Relaxed point defects in Cu2HgIn2S5 (Cm)

Each is one defect in a periodic cell, named by the atoms that it adds and removes. Nearby atoms may have rearranged, and its site needn't be the most stable one. Unless it was free, the lattice is the bulk crystal's, which may come from another functional.

One interstitial In atom (Cu10Hg5In11S25, charge +2, atomic moments summing to 0.7 μB), relaxed in r2SCAN:
51
Lattice="-1.4967 7.9318 5.3896 8.8499 1.983 5.4112 2.9934 3.9659 -10.7792" pbc="T T T"
In 4.018 5.914 -7.577
S 1.84 9.775 -6.519
In 7.791 5.868 -6.428
S 5.495 5.912 -5.546
Cu 1.546 7.837 -5.4
S 9.581 5.89 -4.75
Cu 5.092 3.921 -4.438
Cu 5.143 7.884 -4.406
S 2.957 11.868 -3.652
S 2.918 3.946 -3.647
S 2.988 7.898 -3.645
Hg 9.21 7.829 -3.138
S 6.596 3.879 -2.696
S 6.623 7.913 -2.648
S 6.558 11.869 -2.608
In 2.597 1.934 -2.234
In 2.605 5.94 -2.172
In 2.554 9.875 -2.191
In 6.301 5.891 -1.251
S 0.351 6.233 -1.182
S 10.641 7.88 -1.13
In 6.313 9.864 -1.107
S 3.992 1.926 -0.164
S 4.078 5.882 -0.168
S 4.025 9.868 -0.166
Cu 10.351 5.919 -0.034
Cu -0.018 8.076 0.088
Cu 10.299 13.651 0.071
S 8.093 5.817 0.446
Cu -0.123 4.854 0.605
S 8.144 9.896 0.565
Cu 3.654 3.911 0.941
Cu 3.656 7.875 0.919
S 1.524 7.88 1.736
S 1.514 3.984 1.808
In 7.531 3.816 1.9
Hg 7.562 7.975 2.003
Hg 7.687 11.821 2.235
S 5.056 7.867 2.743
S 5.104 3.877 2.768
In 1.108 5.97 3.288
Hg 8.149 5.789 3.749
S 9.133 3.362 3.89
In 4.75 9.861 4.199
S 9.156 11.898 4.225
In 4.878 5.924 4.312
S 2.596 5.897 5.273
S 6.545 9.778 5.935
S 6.561 5.981 6.153
Cu 2.129 7.875 6.357
Hg 6.097 7.946 7.814

S in place of one Cu atom (Cu9Hg5In10S26, charge +1), loosely relaxed in r2SCAN:
50
Lattice="-1.4967 7.9318 5.3896 8.8499 1.983 5.4112 2.9934 3.9659 -10.7792" pbc="T T T"
In 3.951 6.024 -7.486
S 1.845 9.637 -6.537
In 7.712 5.94 -6.376
S 5.426 5.949 -5.472
S 9.465 5.954 -4.732
Cu 5.149 3.965 -4.326
Cu 5.109 7.927 -4.32
S 2.962 3.995 -3.61
S 2.93 7.922 -3.576
S 3.196 11.945 -3.486
Hg 9.096 7.899 -3.175
S 6.597 3.967 -2.524
S 6.555 7.923 -2.521
S 6.666 11.894 -2.468
In 2.681 2.017 -2.142
In 2.558 5.944 -2.093
In 2.496 9.888 -2.113
S 0.362 2.144 -1.161
S 10.558 7.854 -1.126
In 6.334 5.943 -1
In 6.322 9.894 -0.995
S 4.091 1.979 -0.071
S 4.034 5.95 -0.062
S 4.005 9.929 -0.099
Cu 10.333 5.906 0.05
Cu 0.037 7.937 0.015
Cu -0.011 4.04 0.09
Cu 10.27 9.748 0.096
S 8.115 5.919 0.716
S 8.07 9.893 0.727
Cu 3.674 3.959 1.048
Cu 3.666 7.949 1.056
S 1.501 3.971 1.806
S 1.477 7.94 1.806
Hg 7.531 3.934 2.22
Hg 7.671 11.96 2.234
Hg 7.688 7.906 2.292
S 5.065 3.963 2.895
S 5.116 7.936 2.862
In 1.122 5.965 3.287
S 9.151 7.937 4.309
S 9.107 11.884 4.284
In 4.874 5.971 4.394
In 4.894 9.921 4.377
S -0.788 8.049 5.105
S 2.572 5.933 5.33
S 6.624 5.968 6.112
S 6.673 9.906 6.103
Cu 2.357 7.925 6.468
Hg 6.185 7.98 7.698

S in place of one In atom (Cu10Hg5In9S26, charge +1), loosely relaxed in r2SCAN:
50
Lattice="-1.4967 7.9318 5.3896 8.8499 1.983 5.4112 2.9934 3.9659 -10.7792" pbc="T T T"
In 4.081 6.022 -7.562
S 1.831 5.949 -6.517
In 7.856 5.964 -6.413
S 2.048 9.882 -6.383
S 5.552 5.959 -5.494
Cu 1.524 3.99 -5.368
Cu 1.533 7.884 -5.342
Cu 1.567 11.894 -5.344
S 9.664 5.904 -4.745
Cu 5.163 3.997 -4.328
Cu 5.128 7.894 -4.28
S 2.975 3.99 -3.585
S 2.944 7.904 -3.523
S 2.969 11.87 -3.529
Hg 9.246 7.871 -3.124
S 6.658 7.933 -2.556
S 6.639 3.971 -2.538
S 6.698 11.902 -2.532
In 2.579 1.937 -2.187
In 2.535 5.908 -2.054
In 2.562 9.9 -2.058
S 0.318 1.935 -1.139
In 6.333 5.952 -1.03
In 6.374 9.909 -1.032
S 4.051 1.951 -0.108
S 4.055 5.951 -0.061
S 4.09 9.942 -0.068
Cu 0.025 7.954 0.011
S 8.128 5.963 0.659
S 8.153 9.945 0.662
Cu 3.589 3.923 1.024
Cu 3.618 7.975 1.085
S 1.438 3.879 1.646
S 1.473 7.996 1.692
Hg 7.717 7.937 2.238
Hg 7.651 4.056 2.299
Hg 7.71 11.897 2.286
S 5.066 3.973 2.835
S 5.118 7.94 2.853
S 0.967 5.938 3.708
In 4.709 5.958 4.319
S 9.105 7.918 4.296
S 9.145 11.924 4.316
In 4.863 9.927 4.371
S 2.355 5.946 5.437
Cu 8.821 5.889 5.383
S 6.553 5.876 6.006
S 6.65 9.983 6.094
Cu 2.165 7.963 6.517
Hg 6.209 7.92 7.452

Cu in place of one S atom (Cu11Hg5In10S24, charge +1), loosely relaxed in r2SCAN:
50
Lattice="-1.4967 7.9318 5.3896 8.8499 1.983 5.4112 2.9934 3.9659 -10.7792" pbc="T T T"
In 4.131 5.958 -7.581
S 1.86 5.831 -6.601
In 7.901 5.924 -6.582
S 5.626 5.905 -5.563
Cu 1.532 3.9 -5.383
S 9.638 5.92 -4.771
Cu 5.192 3.952 -4.402
Cu 5.211 7.899 -4.443
S 3.019 7.922 -3.675
S 3.061 11.875 -3.659
S 3.011 3.958 -3.636
Hg 9.252 8.228 -3.148
S 6.668 7.907 -2.653
S 6.889 11.896 -2.662
S 6.592 3.935 -2.548
In 2.588 5.935 -2.168
In 2.586 9.9 -2.176
In 2.616 1.988 -2.132
In 6.38 9.941 -1.192
S 0.357 6.003 -1.124
In 6.353 5.978 -1.074
S 0.366 9.864 -1.112
S 4.109 9.92 -0.174
S 4.074 2.006 -0.083
S 4.062 5.962 -0.13
Cu 0.001 7.926 0.087
Cu 9.115 11.868 0.1
Cu -0.021 0.331 0.179
Cu 10.279 9.538 0.194
S 8.145 5.949 0.618
S 8.11 9.911 0.622
Cu 3.703 7.954 0.991
Cu 3.67 3.994 1.052
S 1.46 3.973 1.731
S 1.531 7.949 1.79
Hg 7.73 3.876 2.156
Hg 7.676 7.679 2.387
Hg 7.585 11.924 2.466
S 5.158 4.018 2.817
S 5.13 7.948 2.818
In 0.864 5.955 3.184
S 9.178 4.049 4.208
In 4.797 5.967 4.362
In 4.908 9.877 4.428
S 2.435 5.931 5.198
Cu 8.81 6.007 5.391
S 6.594 6.106 6.049
S 6.653 9.773 6.143
Cu 2.295 7.908 6.406
Hg 6.886 7.966 8.317

Cu in place of one S atom (Cu11Hg5In10S24, charge -1), loosely relaxed in r2SCAN:
50
Lattice="-1.4967 7.9318 5.3896 8.8499 1.983 5.4112 2.9934 3.9659 -10.7792" pbc="T T T"
In 4.033 5.975 -7.641
In 7.788 5.959 -6.553
S 5.5 5.918 -5.561
Cu 2.251 10.082 -5.421
S 9.51 5.954 -4.758
Cu 5.203 7.929 -4.456
Cu 5.174 3.947 -4.37
S 2.951 8.003 -3.751
S 2.92 11.783 -3.797
S 2.967 3.973 -3.66
Hg 9.168 8.079 -3.268
S 6.601 7.905 -2.593
S 6.583 11.937 -2.625
S 6.618 3.925 -2.549
In 2.593 1.965 -2.172
In 2.549 5.965 -2.218
In 2.522 9.909 -2.12
Hg 9.511 11.351 -1.961
S 0.337 6.013 -1.161
S 10.628 7.829 -1.198
In 6.344 9.967 -1.157
In 6.369 5.938 -1.064
S 4.044 5.973 -0.176
S 4.057 9.906 -0.15
S 4.044 2.028 -0.117
Cu 0.035 4.078 0.029
Cu 10.319 5.9 0.008
Cu 10.195 9.676 0.08
S 8.102 5.877 0.671
S 7.995 9.797 0.7
Cu 3.66 4.031 1.04
Cu 3.669 7.922 1.004
S 1.496 7.964 1.725
S 1.486 4.042 1.801
Hg 7.733 3.714 2.133
Hg 7.703 11.86 2.196
Hg 7.63 7.795 2.314
S 5.17 4.016 2.812
S 5.094 7.933 2.837
In 0.906 6.074 3.414
S 9.155 4.136 4.182
S 9.118 11.867 4.254
In 4.999 5.963 4.413
In 4.907 9.884 4.424
S 2.738 5.944 5.304
Cu 8.781 9.931 5.454
Cu 8.647 2.468 5.555
S 6.709 6.135 6.142
S 6.613 9.64 6.142
Cu 2.188 7.942 6.343

Cu in place of one S atom (Cu11Hg5In10S24, charge -3), loosely relaxed in r2SCAN:
50
Lattice="-1.4967 7.9318 5.3896 8.8499 1.983 5.4112 2.9934 3.9659 -10.7792" pbc="T T T"
In 4.156 5.866 -7.677
S 1.939 5.767 -6.591
In 7.906 5.788 -6.478
Cu 1.651 9.87 -5.942
S 5.548 5.879 -5.565
Cu 1.527 3.847 -5.368
Cu 2.06 7.527 -5.25
S 9.403 6.175 -4.551
Cu 5.112 3.904 -4.422
Cu 5.366 7.83 -4.342
S 2.867 11.76 -3.806
S 2.958 3.854 -3.557
S 3.246 7.773 -3.398
Hg 9.191 8.382 -3.037
S 6.605 3.921 -2.642
S 6.685 7.936 -2.444
S 6.348 11.651 -2.387
In 2.513 1.806 -2.147
In 2.483 5.805 -2.058
In 2.592 9.846 -2.149
In 6.4 5.888 -1.08
S 0.34 9.838 -1.146
In 6.508 9.771 -0.585
S 4.002 1.9 -0.088
S 4.077 5.843 -0.097
S 3.952 9.807 -0.072
Cu 0.03 7.83 -0.044
S 8.923 10.581 0.282
S 8.161 6.009 0.626
Cu 3.528 7.816 1.046
Cu 3.667 3.903 1.097
S 1.465 3.941 1.736
S 1.346 7.737 1.836
Hg 7.442 8.449 1.766
Hg 7.679 4.003 2.084
Hg 7.75 11.857 2.2
S 5.143 3.907 2.891
S 4.903 7.801 2.893
In 0.757 5.742 3.511
S 9.011 7.959 4.028
S 9.099 4.124 4.211
In 4.784 9.84 4.265
In 4.934 5.896 4.479
S 2.647 5.833 5.333
Cu 8.795 6.095 5.391
Cu 8.558 2.388 5.538
S 6.609 9.996 5.829
S 6.648 6.272 6.183
Cu 2.163 7.801 6.41
Hg 6.295 8.876 8.318

Cu in place of one S atom (Cu11Hg5In10S24, charge -2, atomic moments summing to 0.7 μB), loosely relaxed in r2SCAN:
50
Lattice="-1.4967 7.9318 5.3896 8.8499 1.983 5.4112 2.9934 3.9659 -10.7792" pbc="T T T"
In 4.12 5.98 -7.578
S 1.881 5.81 -6.543
In 7.888 5.817 -6.462
S 5.565 5.916 -5.51
Cu 1.51 3.875 -5.326
Cu 11.671 6.38 -5.083
Cu 1.755 7.475 -5.086
S 9.493 6.089 -4.609
Cu 5.166 3.932 -4.37
Cu 5.327 7.886 -4.331
S 2.994 3.911 -3.562
S 2.941 11.855 -3.643
S 3.181 7.838 -3.439
Hg 9.171 8.19 -3.081
S 6.65 3.904 -2.579
S 6.665 7.922 -2.456
S 6.474 11.711 -2.44
In 2.561 1.87 -2.162
In 2.505 5.855 -2.052
In 2.602 9.88 -2.094
S 0.346 9.861 -1.097
In 6.408 5.884 -1.04
Cu 10.454 11.941 -0.688
In 6.554 9.749 -0.618
S 3.995 1.941 -0.076
S 4.079 5.883 -0.088
S 4.035 9.861 -0.063
S 8.847 10.79 0.186
S 8.143 5.959 0.684
Cu 3.594 3.936 1.081
Cu 3.617 7.87 1.062
Hg 7.497 8.457 1.74
S 1.393 4.024 1.769
S 1.411 7.841 1.758
Hg 7.656 3.95 2.17
Hg 7.752 11.784 2.282
S 5.1 3.88 2.847
S 4.981 7.837 2.908
In 0.746 5.975 3.397
S 9.02 7.957 4.026
S 9.139 4.029 4.218
In 4.797 9.835 4.336
In 4.83 5.872 4.391
S 2.559 5.878 5.304
Cu 8.84 6.053 5.321
Cu 8.832 9.812 5.353
S 6.639 6.044 6.037
S 6.596 9.929 5.974
Cu 2.185 7.848 6.447
Hg 6.299 8.047 7.854

Cu in place of one Hg atom (Cu11Hg4In10S25, charge -1), relaxed in r2SCAN:
50
Lattice="-1.4967 7.9318 5.3896 8.8499 1.983 5.4112 2.9934 3.9659 -10.7792" pbc="T T T"
In 4.055 5.933 -7.518
S 1.807 5.932 -6.5
In 7.897 5.915 -6.454
S 5.579 5.923 -5.499
Cu 1.522 3.945 -5.365
S 9.646 5.981 -4.701
Cu 5.173 3.957 -4.323
Cu 5.157 7.915 -4.348
S 2.977 3.96 -3.569
S 2.946 7.932 -3.63
S 2.989 11.875 -3.605
Hg 9.248 8.039 -3.173
S 6.838 11.904 -2.578
S 6.626 3.947 -2.503
S 6.627 7.924 -2.544
In 2.549 1.978 -2.079
In 2.539 5.964 -2.124
In 2.54 9.903 -2.123
S 10.494 11.901 -1.297
In 6.381 9.958 -1.08
In 6.353 5.958 -1.016
S 4.057 1.982 -0.058
S 4.041 5.956 -0.088
S 4.069 9.917 -0.111
Cu 10.344 9.972 -0.049
S 8.131 5.936 0.689
S 8.129 9.914 0.67
Cu 3.674 3.977 1.086
Cu 3.667 7.947 1.064
S 1.472 3.968 1.813
S 1.469 7.938 1.813
Hg 7.756 3.887 2.241
Hg 7.693 7.947 2.266
Hg 7.721 11.929 2.251
S 5.145 3.993 2.883
S 5.114 7.932 2.885
In 0.957 5.948 3.288
S 9.143 3.99 4.333
S 9.145 7.925 4.306
S 9.139 11.852 4.32
In 4.873 5.954 4.445
In 4.896 9.904 4.447
S 2.523 5.943 5.293
Cu -1.468 7.881 5.346
Cu 8.781 5.974 5.49
Cu 8.782 9.876 5.495
S 6.583 6.148 6.206
S 6.582 9.739 6.222
Cu 2.241 7.92 6.513
Cu 6.162 7.947 7.615

Cu in place of one In atom (Cu11Hg5In9S25, charge -2), relaxed in r2SCAN:
50
Lattice="-1.4967 7.9318 5.3896 8.8499 1.983 5.4112 2.9934 3.9659 -10.7792" pbc="T T T"
Cu 3.012 3.968 -10.758
In 4.068 5.958 -7.496
In 7.875 6.031 -6.457
S 1.82 9.912 -6.509
S 5.563 5.943 -5.472
Cu 1.512 3.952 -5.358
Cu 1.525 7.925 -5.367
S 9.625 5.963 -4.697
Cu 5.188 7.98 -4.354
Cu 5.176 3.956 -4.329
S 2.98 3.956 -3.573
S 2.986 7.927 -3.577
S 2.986 11.897 -3.578
Hg 9.301 8.128 -3.21
S 6.622 3.938 -2.508
S 6.642 7.926 -2.524
S 6.647 11.92 -2.535
In 2.55 1.964 -2.095
In 2.54 5.947 -2.105
In 2.572 9.916 -2.112
S 10.655 7.912 -1.096
S 0.316 9.903 -1.121
In 6.369 5.948 -1.003
In 6.376 9.939 -1.039
S 4.049 1.994 -0.071
S 4.046 5.939 -0.083
S 4.065 9.887 -0.078
Cu 0.006 7.921 0.025
S 8.135 5.947 0.713
S 8.137 9.888 0.695
Cu 3.649 3.97 1.13
Cu 3.658 7.905 1.124
S 1.422 3.973 1.803
S 1.452 7.913 1.824
Hg 7.701 11.917 2.243
Hg 7.516 3.958 2.325
Hg 7.511 7.925 2.326
S 5.055 4.103 2.943
S 5.054 7.798 2.947
In 1.156 5.936 3.389
S 9.145 3.967 4.285
Cu 4.794 5.96 4.321
S 9.138 7.925 4.283
In 4.866 9.808 4.364
S 2.701 5.943 5.28
Cu 8.754 5.953 5.439
S 6.481 5.957 5.872
S 6.63 9.946 6.091
Cu 2.197 7.883 6.416
Hg 6.345 7.786 7.556

Cu in place of one In atom (Cu11Hg5In9S25, charge -1, atomic moments summing to 0.9 μB), relaxed in r2SCAN:
50
Lattice="-1.4967 7.9318 5.3896 8.8499 1.983 5.4112 2.9934 3.9659 -10.7792" pbc="T T T"
In 4.067 5.948 -7.502
In 7.873 6.009 -6.447
S 5.558 5.937 -5.477
Cu 1.507 3.957 -5.359
Cu 1.525 7.919 -5.368
Cu 1.512 11.887 -5.374
S 9.626 5.951 -4.697
Cu 5.193 7.978 -4.365
Cu 5.176 3.954 -4.326
S 2.979 3.967 -3.576
S 2.99 7.929 -3.585
S 2.987 11.881 -3.587
Hg 9.289 8.103 -3.219
S 6.621 3.944 -2.51
S 6.646 7.93 -2.536
S 6.65 11.912 -2.541
In 2.547 1.98 -2.099
In 2.543 5.955 -2.102
In 2.572 9.908 -2.103
S 10.648 7.913 -1.104
S 0.316 9.909 -1.114
S 10.654 11.883 -1.106
In 6.371 5.952 -1.01
In 6.379 9.931 -1.034
S 4.049 1.997 -0.063
S 4.052 5.946 -0.074
S 4.071 9.886 -0.074
Cu 0.002 7.923 0.024
S 8.131 5.954 0.713
S 8.138 9.884 0.702
Cu 3.659 3.97 1.136
Cu 3.676 7.912 1.14
S 1.431 3.972 1.804
S 1.459 7.929 1.817
Hg 7.518 3.97 2.318
Hg 7.512 7.926 2.323
Hg 7.699 11.91 2.252
S 5.046 4.098 2.968
S 5.052 7.797 2.977
In 1.127 5.95 3.36
S 9.144 3.958 4.283
S 9.14 7.932 4.28
Cu 4.801 5.944 4.367
In 4.863 9.83 4.363
S 2.679 5.94 5.261
Cu 8.78 5.949 5.43
S 6.517 5.958 5.877
S 6.624 9.959 6.091
Cu 2.199 7.877 6.41
Hg 6.324 7.82 7.548

Hg in place of one S atom (Cu10Hg6In10S24, charge +2), relaxed in r2SCAN:
50
Lattice="-1.4967 7.9318 5.3896 8.8499 1.983 5.4112 2.9934 3.9659 -10.7792" pbc="T T T"
In 4.105 5.964 -7.495
S 1.835 5.867 -6.548
In 7.86 5.982 -6.42
S 5.572 5.928 -5.471
Cu 1.528 3.93 -5.35
Cu 1.42 7.488 -5.077
S 9.627 5.899 -4.705
Cu 5.18 7.906 -4.361
Cu 5.169 3.961 -4.337
S 2.993 3.97 -3.594
S 3.011 7.934 -3.578
S 3.003 11.886 -3.581
Hg 9.167 7.946 -3.102
S 6.632 3.975 -2.554
S 6.628 7.915 -2.568
S 6.567 11.882 -2.501
In 2.612 2.001 -2.111
In 2.586 5.927 -2.098
In 2.56 9.905 -2.089
S 0.33 2.053 -1.162
S 0.33 5.978 -1.112
S 0.325 9.898 -1.087
In 6.356 5.946 -1.025
In 6.352 9.853 -1.012
Hg 10.446 11.89 -0.913
S 4.079 1.965 -0.068
S 4.064 5.955 -0.07
S 4.062 9.916 -0.08
Cu 0.044 4.011 -0.005
Cu 0.038 7.931 0.025
Cu -0.066 0.429 0.299
S 8.15 5.96 0.659
S 8.122 9.944 0.7
Cu 3.67 3.955 1.023
Cu 3.69 7.94 1.053
S 1.48 3.957 1.77
S 1.495 7.955 1.786
Hg 7.672 4.016 2.261
Hg 7.729 7.857 2.293
Hg 7.687 11.896 2.357
S 5.123 3.967 2.825
S 5.152 7.943 2.852
In 1.178 5.958 3.198
In 4.855 5.946 4.324
In 4.874 9.938 4.348
S 2.55 5.925 5.298
S 6.661 5.894 6.038
S 6.673 9.965 6.073
Cu 2.18 7.901 6.416
Hg 5.864 7.931 7.265

Hg in place of one S atom (Cu10Hg6In10S24, charge -2), relaxed in r2SCAN:
50
Lattice="-1.4967 7.9318 5.3896 8.8499 1.983 5.4112 2.9934 3.9659 -10.7792" pbc="T T T"
Cu 3.011 3.981 -10.7
In 4.124 5.932 -7.399
S 1.844 5.952 -6.473
S 1.899 9.867 -6.38
In 8.072 5.476 -6.342
Cu 1.537 3.962 -5.385
S 5.631 5.933 -5.428
Cu 1.507 7.898 -5.284
S 9.7 6.115 -4.469
Cu 5.168 3.954 -4.33
Cu 5.24 7.878 -4.24
S 2.969 3.945 -3.578
S 3.012 7.883 -3.545
S 3.023 11.877 -3.514
Hg 9.127 8.212 -3.051
S 6.651 3.936 -2.542
S 6.589 8.041 -2.384
In 2.513 1.928 -2.19
In 2.582 5.908 -2.084
In 2.622 9.867 -2.067
S 0.332 5.877 -1.123
In 6.388 5.967 -1.08
S 0.367 9.907 -1.107
In 6.236 10.416 -0.889
S 4.032 1.913 -0.158
S 4.09 5.831 -0.072
Cu 0.073 7.889 -0.07
S 3.947 9.818 0.033
S 8.153 5.967 0.661
S 8.146 9.883 0.739
Cu 3.679 3.868 1.106
Cu 3.665 7.79 1.069
S 1.447 3.828 1.714
S 1.457 7.853 1.76
Hg 7.53 4.014 2.164
Hg 7.82 11.933 2.23
Hg 7.674 7.94 2.278
S 5.068 3.814 2.928
S 5.109 7.845 2.868
In 0.948 5.814 3.097
S 9.122 3.907 4.209
In 4.894 9.867 4.35
In 4.897 5.814 4.378
S 2.464 5.753 5.084
Cu 8.806 5.849 5.363
Cu 1.837 7.799 5.91
S 6.725 9.977 5.94
S 6.653 6.081 6.064
Hg 3.988 7.235 7.257
Hg 5.907 8.9 8.303

Hg in place of one S atom (Cu10Hg6In10S24, charge -4), loosely relaxed in r2SCAN:
50
Lattice="-1.4967 7.9318 5.3896 8.8499 1.983 5.4112 2.9934 3.9659 -10.7792" pbc="T T T"
S 4.43 4.05 -8.912
In 4.052 5.977 -7.355
In 7.915 5.511 -6.52
S 2.109 9.982 -6.158
S 5.522 5.996 -5.386
Cu 11.793 6.049 -5.28
S 9.617 6.086 -4.591
Cu 5.166 3.966 -4.348
Cu 5.167 7.948 -4.263
S 2.948 4.01 -3.614
S 2.98 7.952 -3.457
Hg 9.066 8.106 -3.126
S 6.618 3.975 -2.523
S 6.584 7.919 -2.465
In 2.454 2.001 -2.233
In 2.635 5.946 -2.061
In 2.59 9.975 -1.996
In 5.942 10.59 -1.948
Hg 8.758 11.005 -1.76
S 0.413 5.897 -1.041
In 6.413 5.971 -1.022
S 10.614 7.985 -1.05
S 3.908 1.996 -0.224
Cu 0.087 7.957 -0.06
Cu 0.021 3.884 -0.005
S 4.099 5.892 -0.035
Cu 10.287 5.996 0.044
S 4.046 9.9 -0.017
Cu 10.266 9.885 0.26
S 8.096 5.948 0.774
S 8.003 9.83 0.776
Cu 3.68 7.915 1.042
Cu 3.664 3.895 1.091
S 1.451 3.909 1.804
S 1.468 7.912 1.771
Hg 7.813 11.897 2.121
Hg 7.54 3.819 2.179
Hg 7.743 8.014 2.391
S 5.076 3.915 2.905
S 5.102 7.909 2.866
In 1.075 5.914 3.238
S 9.092 3.943 4.205
In 4.829 9.922 4.347
S 9.148 11.96 4.285
In 4.932 5.894 4.383
S 2.584 5.882 5.236
S 6.734 9.969 5.918
S 6.702 6.028 6.029
Cu 2.071 7.856 6.424
Hg 4.571 8.389 6.945

Hg in place of one S atom (Cu10Hg6In10S24, charge +1, atomic moments summing to 0.6 μB), loosely relaxed in r2SCAN:
50
Lattice="-1.4967 7.9318 5.3896 8.8499 1.983 5.4112 2.9934 3.9659 -10.7792" pbc="T T T"
In 4.107 5.994 -7.516
S 1.835 5.874 -6.556
In 7.84 5.97 -6.428
S 5.552 5.94 -5.468
Cu 1.528 3.935 -5.359
Cu 1.417 7.489 -5.073
S 9.585 5.935 -4.686
Cu 5.17 3.954 -4.349
Cu 5.193 7.919 -4.349
S 2.994 3.962 -3.601
S 3.012 7.938 -3.58
S 2.952 11.897 -3.596
Hg 9.177 8.022 -3.129
S 6.63 3.971 -2.558
S 6.637 7.924 -2.545
S 6.43 11.896 -2.525
In 2.612 1.963 -2.146
In 2.604 5.922 -2.109
In 2.566 9.915 -2.096
S 0.337 2.05 -1.181
S 0.358 5.975 -1.116
S 0.33 9.898 -1.095
In 6.378 5.943 -1.024
In 6.352 9.896 -1.024
Hg 10.342 11.888 -0.958
S 4.07 1.974 -0.097
S 4.082 5.947 -0.084
S 4.059 9.903 -0.082
Cu 0.11 4.001 0.002
Cu 0.061 7.934 0.025
S 8.156 5.943 0.673
S 8.106 9.922 0.716
Cu 3.683 3.96 1.024
Cu 3.687 7.919 1.046
S 1.517 3.985 1.795
S 1.51 7.918 1.789
Hg 7.693 3.929 2.223
Hg 7.725 7.856 2.308
Hg 7.694 11.903 2.34
S 5.144 3.958 2.822
S 5.157 7.934 2.836
In 1.108 5.96 3.339
In 4.908 5.942 4.337
In 4.873 9.922 4.342
S 2.654 5.931 5.349
Cu 8.74 2.423 5.695
S 6.72 5.945 6.021
S 6.671 9.908 6.03
Cu 2.112 7.92 6.366
Hg 5.893 7.916 7.455

Hg in place of one S atom (Cu10Hg6In10S24, charge -1, atomic moments summing to 0.7 μB), loosely relaxed in r2SCAN:
50
Lattice="-1.4967 7.9318 5.3896 8.8499 1.983 5.4112 2.9934 3.9659 -10.7792" pbc="T T T"
Cu 2.989 3.974 -10.719
In 4.13 5.926 -7.424
In 8.117 5.671 -6.465
S 1.862 5.948 -6.466
S 1.888 9.864 -6.391
S 5.703 5.857 -5.487
Cu 1.546 3.953 -5.393
Cu 1.505 7.89 -5.281
S 9.682 6.091 -4.5
Cu 5.17 3.924 -4.326
Cu 5.242 7.805 -4.293
S 2.977 3.935 -3.59
S 3.035 7.87 -3.558
S 2.997 11.872 -3.538
Hg 6.896 11.254 -3.396
Hg 9.196 8.17 -3.063
S 6.635 3.888 -2.528
S 6.631 7.86 -2.457
In 2.501 1.955 -2.158
In 2.578 5.9 -2.097
In 2.606 9.861 -2.095
S 0.323 5.898 -1.121
S 0.352 9.902 -1.126
In 6.373 5.877 -1.034
In 6.279 10.026 -1.004
S 4.026 1.926 -0.121
S 4.068 5.856 -0.071
Cu 0.067 7.904 -0.059
S 3.985 9.82 -0.009
S 8.163 5.992 0.66
S 8.133 9.907 0.708
Cu 3.656 3.896 1.099
Cu 3.661 7.822 1.083
S 1.436 3.858 1.729
S 1.454 7.891 1.778
Hg 7.59 4.07 2.194
Hg 7.752 11.944 2.24
Hg 7.68 7.967 2.278
S 5.095 3.936 2.89
S 5.114 7.876 2.878
In 0.968 5.853 3.116
S 9.108 3.947 4.258
In 4.889 5.877 4.403
In 4.889 9.855 4.399
S 2.471 5.751 5.125
Cu 8.757 5.908 5.404
Cu 1.83 7.8 5.907
S 6.724 9.976 6.004
S 6.585 6.149 6.148
Hg 5.951 8.908 8.311

Hg in place of one S atom (Cu10Hg6In10S24, charge -3, atomic moments summing to 0.7 μB), loosely relaxed in r2SCAN:
50
Lattice="-1.4967 7.9318 5.3896 8.8499 1.983 5.4112 2.9934 3.9659 -10.7792" pbc="T T T"
Cu 3.006 4.065 -10.683
S 4.484 4.05 -8.895
In 4.026 6.006 -7.375
In 7.758 5.503 -6.452
S 2.071 10.003 -6.248
S 5.467 6.046 -5.355
S 9.636 5.985 -4.696
Cu 5.167 3.993 -4.325
Cu 5.165 8.014 -4.214
S 2.947 4.041 -3.636
S 2.959 7.958 -3.509
Hg 9.05 7.945 -3.215
S 6.647 3.997 -2.53
S 6.566 8.014 -2.407
In 2.462 2.015 -2.294
Hg 9.023 10.893 -2.235
In 2.6 5.968 -2.078
In 2.616 9.957 -2.038
S 0.369 5.935 -1.084
S 10.579 7.964 -1.096
S 0.335 9.964 -1.092
In 6.454 10.408 -1.091
In 6.384 5.992 -1.026
S 3.936 2.125 -0.295
Cu 0.08 3.917 -0.057
S 4.077 5.932 -0.053
Cu 10.285 5.995 0.04
Cu 0.012 7.956 -0.035
S 4.052 9.925 -0.029
Cu 10.295 9.925 0.124
S 8.088 5.865 0.749
S 8.106 9.826 0.869
Cu 3.682 7.94 1.039
Cu 3.655 3.971 1.126
S 1.476 7.918 1.747
S 1.443 3.94 1.802
Hg 7.514 3.727 2.229
Hg 7.802 11.937 2.227
Hg 7.67 7.838 2.346
S 5.039 3.906 2.949
S 5.09 7.931 2.872
In 1.107 5.945 3.247
S 9.135 3.944 4.202
In 4.927 5.92 4.394
In 4.878 9.942 4.37
S 2.586 5.958 5.297
S 6.753 5.927 5.973
Cu 1.883 8.015 6.009
S 6.676 9.819 6.019
Hg 4.155 8.399 7.174
